Orthorhombic AuSnSb from first principles

The starting structure is a guess, made by putting other elements into another crystal's structure, and relaxing or resizing it with learned potentials.

Method
Structure relaxed by r2SCAN in the program VASP. Relaxed separately: PBEsol (VASP) and the machine-learned potential PET-OMAD-S.

Computing times, on virtual CPUs of a shared Intel Xeon server
Method | k-points | One run
r2SCAN (VASP) | 5×5×3 | 4.3 min on 8 CPUs
PBEsol (VASP) | 5×5×3 | 4.1 min on 4 CPUs
OFR2 (VASP) | 5×5×3 | 1.7 min on 12 CPUs
rMS-RPBEl (VASP) | 5×5×3 | 2.8 min on 12 CPUs
PET-OMAD-S | n/a | under 1 s on 1 CPU
One run is the wall time to compute the 24-atom cell from scratch, at fixed geometry with those k-points, plus any analysis of its bands, orbitals and charges, which differs between methods.

The density of states is a broadened average over interpolated bands, and can be 20% or more from the value at the Fermi level itself.

Structure
data_AuSnSb
_symmetry_space_group_name_H-M 'Pbca'
_symmetry_Int_Tables_number 61
_cell_length_a 6.717
_cell_length_b 6.812
_cell_length_c 13.259
_cell_angle_alpha 90
_cell_angle_beta 90
_cell_angle_gamma 90
loop_
_atom_site_label
_atom_site_fract_x
_atom_site_fract_y
_atom_site_fract_z
Sn1 0.136 0.3159 0.4314
Sb1 0.3772 0.0582 0.1811
Au1 0.0028 0.1827 0.1288

Properties
Method | Formation energy (eV/atom) | Volume per atom (Å³) | Bulk modulus (GPa) | Density of states within 0.4 eV of E_F (states/eV per atom)
r2SCAN | −0.121 | 25.28 | n/a | 0.28
PBEsol | −0.164 | 24.72 | n/a | 0.31
PET-OMAD-S | −0.142 | 24.69 | 77 | n/a

It has no band gap in r2SCAN.

Stability
At 0 K, PET-OMAD-S finds no imaginary vibration at the zone centre.